Relaxed structures from a DFT study of these cases:
- an O vacancy with added F near the interface of Al2O3 on Si(001)
- an O vacancy near the interface of Al2O3 on Si(001)

They can include metastable forms and reference structures, such as a clean host or a free molecule. Learned potentials proposed many of the starting structures, and made any amorphous part.

A periodic cell (Al54FH4O92Si104, charge -1), relaxed in HSE06:
255
Lattice="10.8885 0 0 0 10.8885 0 0.0498 0.3116 31.9149" pbc="T T T"
O 1.386 4.222 0.092
O 3.99 7.098 0.132
Si 0.186 5.288 0.543
Si 5.07 5.934 0.542
Si 5.975 10.421 0.519
Si 8.347 2.581 0.556
Si 10.663 0.461 0.689
Si 2.513 3.185 0.725
Si 3 8.25 0.75
Si 7.703 8.768 0.677
Si 6.831 1.346 1.843
Si 1.335 6.959 1.821
Si 9.513 4.175 1.893
Si 6.758 6.984 1.864
Si 9.462 9.715 1.897
Si 1.387 1.555 1.989
Si 4.068 4.349 1.983
Si 4.273 9.683 2.018
Si 2.803 0.163 3.248
Si 5.477 2.85 3.151
Si 8.157 5.602 3.177
Si 10.884 8.327 3.181
Si 10.849 2.87 3.336
Si 2.669 5.666 3.315
Si 8.169 0.152 3.353
Si 5.503 8.282 3.392
Si 6.806 4.232 4.55
Si 4.114 1.558 4.598
Si 1.339 4.264 4.647
Si 9.512 6.977 4.565
Si 1.373 9.687 4.558
Si 9.516 1.519 4.691
Si 4.058 6.974 4.679
Si 6.843 9.664 4.711
Si 0.026 0.145 5.964
Si 5.449 0.184 5.982
Si 2.727 2.895 5.965
Si 8.143 2.911 5.979
Si 5.444 5.58 5.951
Si 10.866 5.635 5.969
Si 8.204 8.305 6.015
Si 2.703 8.355 5.983
Si 1.366 1.524 7.326
Si 4.082 4.251 7.322
Si 9.511 4.268 7.328
Si 6.799 6.948 7.331
Si 1.349 6.99 7.337
Si 4.07 9.713 7.329
Si 9.561 9.693 7.341
Si 6.797 1.548 7.35
Si 2.715 0.168 8.693
Si 8.184 0.177 8.677
Si 5.426 2.911 8.694
Si 10.871 2.889 8.672
Si 2.728 5.619 8.672
Si 8.162 5.611 8.698
Si 5.437 8.341 8.672
Si 10.9 8.351 8.705
Si 4.062 1.543 10.027
Si 1.343 4.264 10.014
Si 4.085 6.979 10.045
Si 9.517 7.004 10.032
Si 6.813 9.708 10.024
Si 9.517 1.537 10.07
Si 6.799 4.26 10.053
Si 1.36 9.706 10.073
Si 5.465 0.218 11.354
Si 10.878 0.17 11.435
Si 2.675 2.881 11.367
Si 8.123 2.889 11.425
Si 10.881 5.647 11.361
Si 5.49 5.66 11.41
Si 2.715 8.323 11.409
Si 8.164 8.35 11.399
Si 4.102 4.229 12.635
Si 9.482 4.327 12.695
Si 4.127 9.721 12.659
Si 6.774 1.526 12.824
Si 1.326 1.555 12.79
Si 1.33 6.967 12.777
Si 6.851 7.021 12.824
Si 9.501 9.69 12.793
Si 2.777 0.144 14.024
Si 2.775 5.552 13.986
Si 5.361 2.935 14.117
Si 10.755 2.964 14.056
Si 5.503 8.486 14.088
Si 8.136 0.141 14.183
Si 8.223 5.641 14.197
Si 10.827 8.304 14.171
Si 4.09 7.039 15.222
Si 1.381 4.222 15.335
Si 1.362 9.738 15.366
Si 4.031 1.509 15.48
Si 9.359 1.675 15.484
Si 6.733 4.321 15.472
Si 9.543 6.969 15.706
Si 6.771 9.77 15.671
Si 0.352 0.667 16.419
Si 2.096 2.304 16.511
Si 5.613 6.002 16.642
Si 2.622 8.189 16.592
Si 5.819 0.763 16.841
Si 7.51 2.553 16.799
Si 0.498 5.824 16.77
O 1.532 7.059 17.142
Si 7.93 8.16 17.065
O 6.753 7.003 17.324
F 7.829 0.217 17.751
H 4.841 5.426 17.764
O 3.576 8.733 17.754
H 0.121 0.366 17.86
O 2.183 2.384 18.175
O 0.513 5.04 18.221
O 5.511 0.729 18.492
O 7.681 2.78 18.453
O 8.541 8.647 18.478
Al 7.315 1.03 19.252
Al 1.202 3.627 19.269
Al 1.811 0.903 19.356
O 1.608 10.084 19.392
Al 3.683 8.499 19.453
O 2.632 4.694 19.59
Al 1.247 6.072 19.733
O 8.959 0.603 19.816
O 0.526 2.063 19.835
O 7.924 5.57 19.77
O 5.322 7.633 19.786
O 5.571 4.634 19.85
Al 6.295 6.208 20.046
O 2.281 7.544 20.005
Al 8.689 9.675 19.96
Al 7.341 3.71 20.148
O 10.731 7.179 20.061
Al 4.909 0.593 20.289
O 6.943 10.296 20.309
O 3.205 1.246 20.389
Al 0.89 8.784 20.379
O 6.393 2.065 20.461
O 4.416 9.756 20.452
Al 4.012 4.422 20.609
O 0.424 4.67 20.598
Al 9.106 6.657 20.58
Al 9.964 1.643 20.726
Al 5.978 8.931 20.894
O 10.219 9.571 20.872
O 8.963 3.089 21.025
O 8.084 8.124 21.055
O 4.269 3.134 21.771
O 6.215 6.47 21.821
O 3.477 5.53 21.997
Al 3.13 1.779 22.093
O 6.955 3.99 22.072
Al 10.485 4.608 22.112
O 9.101 5.736 22.137
O 1.435 9.147 22.141
O 5.111 0.785 22.164
O 10.639 0.909 22.176
Al 5.893 2.48 22.262
O 1.773 3.046 22.379
Al 10.73 9.988 22.573
O 6.195 9.171 22.691
Al 4.748 6.456 22.757
Al 8.268 8.401 22.848
Al 8.42 3.097 22.861
O 7.433 1.65 22.994
Al 2.277 4.621 22.954
Al 6.704 10.923 22.997
Al 7.277 5.546 23.069
O 0.811 5.609 23.06
O 10.19 3.243 23.239
O 4.043 7.955 23.236
O 10.039 8.242 23.192
O 2.23 0.816 23.275
O 8.371 10.151 23.331
Al 0.636 1.959 23.353
Al 2.473 8.708 23.434
O 7.685 7.135 23.935
O 5.537 5.552 24.026
Al 0.087 6.976 23.972
O 5.357 2.716 24.1
O 8.084 4.338 24.241
Al 5.006 9.16 24.281
O 10.892 10.564 24.342
O 3.029 4.171 24.482
O 1.535 7.778 24.611
O 5.778 10.779 24.588
Al 4.792 4.208 24.76
O 3.211 9.694 24.758
Al 9.234 10.361 24.881
Al 2.042 0.364 25.02
Al 5.051 1.358 25.142
O 1.037 2.072 25.18
O 10.319 6.121 25.366
O 3.395 1.503 25.643
Al 8.922 5.046 25.575
Al 7.424 7.64 25.616
O 5.742 8.253 25.644
Al 2.355 3.085 25.819
O 8.616 8.951 25.759
O 8.581 0.506 26.212
Al 2.059 8.43 26.216
O 7.756 6.068 26.424
O 4.55 4.314 26.531
O 1.48 10.2 26.496
O 5.85 1.921 26.627
O 1.883 4.838 26.669
O 9.897 4.192 26.801
O 3.511 7.403 26.777
Al 0.31 5.736 26.938
Al 3.457 5.675 27.088
Al 7.369 1.299 27.177
O 0.846 7.502 27.205
Al 5.235 8.084 27.426
Al 8.252 9.705 27.383
O 2.789 2.814 27.7
Al 4.755 2.831 27.727
O 7.247 8.255 27.71
Al 0.431 10.822 27.777
Al 9.681 2.947 27.974
O 9.959 9.693 27.993
O 7.973 2.61 28.142
Al 7.635 6.556 28.151
O 10.64 1.501 28.317
O 5.672 6.492 28.252
O 7.082 10.845 28.254
O 4.712 9.395 28.386
O 9.458 6.862 28.518
Al 10.672 8.103 28.496
Al 1.921 4.175 28.734
O 0.514 5.211 28.698
O 4.444 1.325 28.835
O 3.352 5.229 28.855
Al 2.717 1.518 28.96
O 5.637 3.743 28.992
O 1.801 10.927 28.981
Al 5.471 10.719 29.141
O 7.978 5.197 29.273
Al 5.031 5.367 29.431
Al 7.331 3.6 29.517
Al 9.821 5.386 29.612
O 9.886 3.482 29.665
O 1.65 2.708 29.836
O 0.565 8.571 29.911
Al 10.873 2.076 30.159
Al 1.379 9.938 30.412
O 5.702 10.876 30.862
O 0.376 0.447 31.045
O 5.517 5.586 31.049
O 7.534 3.158 31.153
O 10.259 5.989 31.173
H 8.17 8.7 31.21
H 3.35 2.855 31.554
O 2.577 9.627 31.556
O 9.771 2.005 31.9

A periodic cell (Al54FH4O93Si104, charge -1), relaxed in r2SCAN:
256
Lattice="10.8885 0 0 0 10.8885 0 0.0498 0.3116 31.9149" pbc="T T T"
O 1.435 4.235 0.063
O 4.02 7.098 0.117
Si 8.36 2.574 0.524
Si 0.223 5.287 0.536
Si 5.087 5.92 0.536
Si 6.017 10.425 0.459
Si 7.737 8.75 0.638
Si 10.689 0.433 0.672
Si 2.554 3.18 0.697
Si 3.037 8.266 0.727
Si 6.859 1.335 1.826
Si 1.373 6.963 1.804
Si 6.794 6.969 1.841
Si 9.548 4.155 1.875
Si 9.487 9.693 1.883
Si 1.423 1.539 1.956
Si 4.09 4.338 1.987
Si 4.325 9.685 1.993
Si 5.507 2.834 3.145
Si 2.841 0.15 3.227
Si 8.194 5.584 3.162
Si 0.026 8.311 3.174
Si 8.196 0.136 3.341
Si 10.885 2.848 3.318
Si 2.694 5.66 3.312
Si 5.54 8.271 3.373
Si 6.846 4.211 4.542
Si 1.413 9.67 4.548
Si 4.148 1.535 4.596
Si 1.37 4.244 4.641
Si 9.548 6.954 4.561
Si 9.556 1.495 4.681
Si 4.098 6.959 4.669
Si 6.876 9.643 4.708
Si 5.482 5.558 5.946
Si 0.064 0.121 5.962
Si 5.481 0.157 5.989
Si 2.761 2.873 5.964
Si 8.184 2.886 5.978
Si 0.01 5.609 5.973
Si 2.74 8.334 5.981
Si 8.239 8.281 6.014
Si 1.404 1.496 7.33
Si 4.124 4.224 7.324
Si 9.548 4.241 7.341
Si 6.837 6.918 7.334
Si 1.389 6.962 7.34
Si 4.103 9.681 7.344
Si 9.603 9.664 7.343
Si 6.842 1.517 7.354
Si 2.745 0.137 8.711
Si 8.228 0.141 8.69
Si 0.023 2.857 8.685
Si 5.47 2.88 8.699
Si 2.769 5.587 8.681
Si 8.197 5.585 8.716
Si 0.049 8.32 8.715
Si 5.474 8.301 8.685
Si 4.112 1.506 10.037
Si 1.393 4.225 10.028
Si 6.857 9.662 10.037
Si 9.563 1.5 10.089
Si 6.839 4.223 10.073
Si 4.127 6.935 10.068
Si 9.557 6.976 10.053
Si 1.388 9.669 10.098
Si 5.511 0.169 11.365
Si 2.732 2.842 11.385
Si 8.17 2.851 11.444
Si 0.035 5.607 11.371
Si 5.523 5.605 11.447
Si 2.754 8.285 11.427
Si 8.2 8.316 11.439
Si 0.02 0.132 11.48
Si 4.142 4.171 12.696
Si 9.536 4.284 12.714
Si 4.175 9.679 12.68
Si 1.396 1.512 12.813
Si 6.819 1.474 12.837
Si 1.37 6.923 12.788
Si 6.893 6.961 12.858
Si 9.509 9.672 12.857
Si 2.803 5.507 14.022
Si 10.838 2.934 14.066
Si 5.519 8.415 14.113
Si 2.843 10.98 14.069
Si 5.429 2.851 14.161
Si 8.265 5.566 14.23
Si 10.864 8.263 14.173
Si 8.14 0.143 14.28
Si 4.13 6.966 15.265
Si 1.429 4.177 15.391
Si 1.415 9.667 15.377
Si 9.486 1.657 15.523
Si 6.808 4.188 15.519
Si 4.087 1.463 15.565
Si 9.591 6.929 15.699
Si 6.759 9.68 15.727
Si 0.434 0.593 16.433
Si 2.146 2.264 16.592
Si 5.677 5.895 16.637
Si 2.648 8.126 16.625
Si 0.497 5.78 16.797
Si 7.936 2.741 17.037
Si 7.97 8.098 17.036
Si 5.587 0.431 17.103
O 1.556 6.998 17.171
O 6.85 6.896 17.254
O 6.967 1.38 17.502
H 4.896 5.342 17.759
O 3.58 8.725 17.784
H 0.107 0.292 17.852
O 2.208 2.329 18.246
O 0.394 5.015 18.24
O 8.258 3.395 18.442
O 8.519 8.747 18.406
O 5.183 0.381 18.727
Al 1.657 0.846 19.321
Al 1.053 3.62 19.304
O 1.515 10.026 19.275
Al 7.041 0.908 19.41
Al 3.758 8.271 19.444
O 5.47 7.656 19.524
O 8.799 0.623 19.609
O 2.505 4.661 19.561
O 0.382 2.022 19.722
O 5.345 4.745 19.799
O 7.9 5.66 19.825
Al 1.181 6.042 19.785
Al 8.651 9.661 19.939
Al 6.227 6.167 19.999
O 2.27 7.471 19.986
O 10.699 7.209 20.069
Al 7.692 3.8 20.197
O 6.604 2.327 20.288
Al 0.874 8.773 20.343
O 6.898 10.183 20.297
Al 4.485 11.079 20.439
O 2.941 1.037 20.526
Al 3.877 4.433 20.595
Al 9.836 1.622 20.657
O 0.36 4.69 20.66
Al 9.1 6.69 20.664
O 4.303 9.382 20.713
O 10.189 9.626 20.805
O 9.186 3.214 21.013
Al 6.049 8.688 20.979
O 8.078 8.16 21.089
O 4.165 3.053 21.651
O 6.053 6.7 21.734
O 5.246 0.758 21.939
Al 5.92 2.544 22.035
O 6.916 4.102 22.022
O 3.338 5.506 22.012
O 10.588 0.909 22.084
Al 2.895 1.876 22.092
Al 10.23 4.389 22.089
O 1.402 9.165 22.101
O 9.03 5.761 22.178
O 1.555 3.045 22.401
Al 10.693 10.01 22.52
Al 4.623 6.465 22.733
O 6.243 9.168 22.741
O 7.395 1.672 22.849
Al 8.197 8.476 22.906
Al 2.09 4.63 22.974
Al 7.253 5.587 23.032
Al 6.677 10.946 22.965
O 0.613 5.538 23.106
O 9.993 8.301 23.188
O 2.204 0.835 23.316
O 3.998 7.976 23.277
Al 2.425 8.745 23.433
O 8.356 10.218 23.403
Al 0.472 1.852 23.456
O 10.012 3.127 23.453
Al 8.262 2.924 23.689
O 5.472 5.569 23.947
O 7.621 7.171 23.937
O 5.345 2.738 24.01
Al 10.89 6.972 23.967
O 7.975 4.542 24.339
Al 4.983 9.172 24.311
O 10.885 10.675 24.264
O 2.97 4.128 24.421
O 5.706 10.834 24.52
O 1.468 7.8 24.588
Al 4.737 4.215 24.694
O 3.173 9.709 24.786
Al 9.296 10.291 24.931
Al 2.055 0.4 25.068
Al 5.027 1.421 25.116
O 1.001 2.061 25.25
F 8.037 2.33 25.378
O 10.255 6.214 25.425
Al 7.405 7.656 25.631
O 3.381 1.549 25.661
Al 8.88 5.139 25.682
O 5.746 8.314 25.686
Al 2.305 3.13 25.835
O 8.662 8.881 25.8
Al 2.035 8.444 26.207
O 8.814 0.338 26.377
O 4.508 4.332 26.482
O 7.698 6.13 26.508
O 1.402 10.21 26.47
O 5.819 1.929 26.608
O 1.864 4.898 26.595
O 9.905 4.263 26.845
O 3.505 7.431 26.769
Al 7.474 1.399 26.95
Al 0.311 5.769 26.953
Al 3.425 5.698 27.069
O 0.855 7.525 27.238
Al 8.287 9.742 27.439
Al 5.229 8.135 27.469
Al 4.745 2.84 27.697
O 2.727 2.856 27.713
O 7.243 8.327 27.816
Al 0.369 10.84 27.767
Al 9.689 2.975 27.98
O 7.987 2.636 28.108
O 9.979 9.665 28.142
O 7.066 10.956 28.126
Al 7.624 6.623 28.231
O 10.647 1.531 28.34
O 5.659 6.548 28.303
O 4.678 9.464 28.387
O 9.467 6.873 28.568
Al 10.712 8.088 28.58
O 0.537 5.226 28.723
O 4.418 1.367 28.823
Al 1.924 4.176 28.823
O 3.345 5.244 28.848
Al 2.691 1.515 28.941
O 5.631 3.763 28.954
O 1.782 10.914 28.951
Al 5.511 10.8 29.059
O 7.963 5.214 29.309
Al 5.025 5.373 29.424
Al 7.324 3.595 29.479
Al 9.816 5.386 29.627
O 9.895 3.498 29.683
O 1.656 2.69 29.891
O 0.658 8.478 29.998
Al 10.865 2.068 30.163
Al 1.416 9.918 30.393
O 5.768 10.913 30.804
O 0.381 0.411 31.03
O 7.537 3.132 31.125
O 5.512 5.54 31.056
O 10.261 5.99 31.192
H 8.22 8.672 31.177
H 3.423 2.87 31.538
O 2.632 9.672 31.552
O 9.788 1.984 31.891

A periodic cell (Al54FH4O93Si104, charge -1), relaxed in r2SCAN:
256
Lattice="10.8885 0 0 0 10.8885 0 0.0498 0.3116 31.9149" pbc="T T T"
O 9.691 1.638 0.015
O 1.407 4.197 0.022
O 4.009 7.065 0.134
Si 5.974 10.432 0.438
Si 0.219 5.268 0.533
Si 5.102 5.914 0.548
Si 8.361 2.56 0.581
Si 7.708 8.755 0.617
Si 10.685 0.435 0.676
Si 2.528 3.147 0.673
Si 3.002 8.232 0.7
Si 6.838 1.313 1.838
Si 1.365 6.931 1.813
Si 6.789 6.977 1.85
Si 9.552 4.148 1.895
Si 9.478 9.675 1.862
Si 1.402 1.539 1.977
Si 4.083 4.305 1.956
Si 4.285 9.672 1.964
Si 5.489 2.815 3.145
Si 2.823 0.139 3.226
Si 8.187 5.581 3.166
Si 0.007 8.289 3.165
Si 8.187 0.109 3.335
Si 10.88 2.846 3.343
Si 2.696 5.628 3.303
Si 5.514 8.274 3.362
Si 6.832 4.199 4.536
Si 1.395 9.653 4.54
Si 4.134 1.519 4.6
Si 9.539 6.942 4.568
Si 9.54 1.478 4.679
Si 1.37 4.233 4.655
Si 4.089 6.943 4.66
Si 6.861 9.63 4.706
Si 5.473 5.546 5.944
Si 0.051 0.105 5.96
Si 5.471 0.144 5.991
Si 2.754 2.856 5.974
Si 8.169 2.872 5.974
Si 10.892 5.599 5.978
Si 2.727 8.317 5.972
Si 8.223 8.267 6.016
Si 1.391 1.478 7.333
Si 4.117 4.212 7.327
Si 9.538 4.226 7.338
Si 6.827 6.902 7.337
Si 1.381 6.952 7.344
Si 4.092 9.664 7.34
Si 9.589 9.651 7.343
Si 6.83 1.506 7.356
Si 2.736 0.12 8.711
Si 8.217 0.13 8.691
Si 10.9 2.843 8.685
Si 5.462 2.869 8.703
Si 2.76 5.576 8.682
Si 8.19 5.569 8.716
Si 0.038 8.309 8.716
Si 5.463 8.286 8.685
Si 4.102 1.492 10.038
Si 1.382 4.214 10.028
Si 6.847 9.649 10.036
Si 9.553 1.487 10.092
Si 6.834 4.209 10.077
Si 4.117 6.922 10.071
Si 9.549 6.962 10.055
Si 1.378 9.656 10.102
Si 5.503 0.156 11.367
Si 2.721 2.831 11.383
Si 0.027 5.594 11.376
Si 5.517 5.592 11.448
Si 2.744 8.271 11.431
Si 8.192 8.303 11.438
Si 10.898 0.121 11.481
Si 8.162 2.836 11.452
Si 4.135 4.157 12.694
Si 9.531 4.27 12.722
Si 4.166 9.666 12.683
Si 1.386 1.502 12.813
Si 6.81 1.458 12.844
Si 1.362 6.91 12.795
Si 6.887 6.948 12.859
Si 9.499 9.661 12.858
Si 2.802 5.493 14.025
Si 10.833 2.92 14.076
Si 5.513 8.402 14.114
Si 2.833 10.973 14.066
Si 5.415 2.833 14.163
Si 8.258 5.555 14.233
Si 10.857 8.259 14.176
Si 8.13 11.012 14.29
Si 4.127 6.957 15.27
Si 1.434 4.161 15.396
Si 1.408 9.669 15.378
Si 9.482 1.634 15.533
Si 6.794 4.173 15.515
Si 4.072 1.445 15.572
Si 9.58 6.927 15.698
Si 6.742 9.662 15.739
Si 0.428 0.582 16.462
Si 2.151 2.251 16.628
Si 5.667 5.878 16.642
Si 2.654 8.138 16.623
Si 0.509 5.797 16.765
Si 7.91 2.71 17.02
Si 7.954 8.081 17.049
Si 5.557 0.406 17.123
O 1.559 7.014 17.173
O 6.841 6.869 17.281
O 6.931 1.365 17.512
H 4.88 5.327 17.761
O 3.58 8.735 17.79
H 0.088 0.24 17.866
O 0.43 5.031 18.206
O 2.272 2.33 18.287
O 8.227 3.38 18.425
O 8.493 8.734 18.42
O 5.165 0.358 18.762
Al 1.082 3.651 19.265
O 1.534 10.055 19.3
Al 1.641 0.877 19.37
Al 7.009 0.883 19.425
O 5.465 7.667 19.534
Al 3.759 8.296 19.454
O 8.776 0.605 19.577
O 0.334 2.078 19.616
O 2.524 4.702 19.576
O 5.421 4.726 19.827
O 7.922 5.653 19.822
Al 1.192 6.077 19.752
Al 6.259 6.194 19.987
O 2.277 7.503 20.017
Al 8.656 9.639 19.956
Al 7.594 3.805 20.104
O 10.719 7.231 20.08
O 6.547 2.309 20.292
Al 0.889 8.813 20.389
O 6.914 10.176 20.36
Al 4.433 0.202 20.478
O 2.878 1.028 20.638
Al 9.823 1.633 20.573
Al 3.908 4.439 20.594
O 0.299 4.709 20.567
Al 9.137 6.652 20.668
O 4.306 9.389 20.739
O 10.195 9.637 20.814
Al 6.052 8.677 21.01
O 9.031 3.142 21.054
O 8.131 8.129 21.103
O 4.158 3.043 21.635
O 6.102 6.718 21.725
O 10.696 0.954 21.941
O 5.233 0.749 21.965
O 6.945 4.111 22.01
O 3.426 5.504 22.016
Al 5.869 2.534 22.064
Al 10.49 4.516 22.146
Al 2.857 1.926 22.179
O 9.111 5.721 22.197
O 1.415 9.284 22.15
O 1.581 3.164 22.333
Al 10.646 10.096 22.532
Al 4.681 6.483 22.736
O 7.418 1.695 22.832
O 6.288 9.168 22.757
Al 8.337 3.168 22.878
Al 8.293 8.469 22.911
Al 6.738 10.955 22.863
Al 2.224 4.652 23.052
O 0.763 5.625 23.069
Al 7.273 5.608 23.102
O 4.048 7.98 23.249
O 10.08 8.344 23.235
O 8.459 10.265 23.153
O 10.06 3.185 23.295
Al 0.419 1.857 23.408
Al 2.51 8.805 23.418
O 2.109 1.045 23.547
O 5.407 2.806 23.932
O 5.564 5.597 23.93
Al 0.089 7.008 23.994
O 7.714 7.171 23.953
O 8.016 4.368 24.273
Al 5.085 9.222 24.253
O 10.697 11.069 24.256
O 3.089 4.162 24.482
O 5.9 10.879 24.507
O 1.587 7.804 24.567
O 3.388 9.883 24.566
Al 4.845 4.259 24.733
Al 9.101 10.619 24.808
F 0.901 2.874 24.934
Al 5.226 1.492 25.053
Al 2.359 0.348 25.282
O 10.303 6.136 25.374
O 3.577 1.672 25.583
Al 8.905 5.052 25.603
O 5.752 8.298 25.63
O 8.527 9.15 25.604
Al 7.451 7.712 25.658
Al 2.335 3.109 25.947
O 8.585 0.708 26.183
Al 2.017 8.256 26.259
O 1.549 9.954 26.348
O 7.763 6.105 26.432
O 5.975 2.112 26.531
O 4.711 4.489 26.489
O 1.878 4.911 26.576
O 3.538 7.386 26.742
O 1.539 1.438 26.799
O 9.877 4.196 26.848
Al 0.296 5.69 26.97
Al 3.452 5.659 27.064
Al 7.392 1.412 27.216
O 0.83 7.426 27.241
Al 8.293 9.801 27.319
Al 5.224 8.092 27.393
O 7.358 8.302 27.612
Al 0.517 10.976 27.558
Al 4.844 2.93 27.691
O 3.035 3.14 27.728
O 10.032 9.736 27.794
Al 9.661 2.963 28.069
O 7.939 2.692 28.237
Al 7.678 6.605 28.169
O 7.065 10.889 28.183
O 5.758 6.593 28.308
Al 2.595 1.498 28.446
O 4.715 9.388 28.363
O 10.406 1.412 28.458
O 9.489 6.881 28.518
Al 10.66 8.178 28.463
O 4.4 1.304 28.572
O 0.558 5.195 28.727
Al 2.006 4.224 28.879
O 3.361 5.402 28.884
O 1.782 10.865 28.888
O 5.63 3.81 29.027
Al 5.422 10.774 29.052
O 8.002 5.254 29.323
Al 5.048 5.456 29.432
O 1.646 2.634 29.649
Al 7.311 3.682 29.592
Al 9.856 5.412 29.637
O 9.915 3.52 29.75
O 0.46 8.598 29.942
Al 10.892 2.03 30.11
Al 1.382 9.949 30.328
O 5.687 10.952 30.789
O 0.438 0.458 31.06
O 5.572 5.587 31.057
O 7.514 3.202 31.22
O 10.274 6.03 31.202
H 8.184 8.659 31.161
H 3.327 2.813 31.48
O 2.584 9.564 31.477
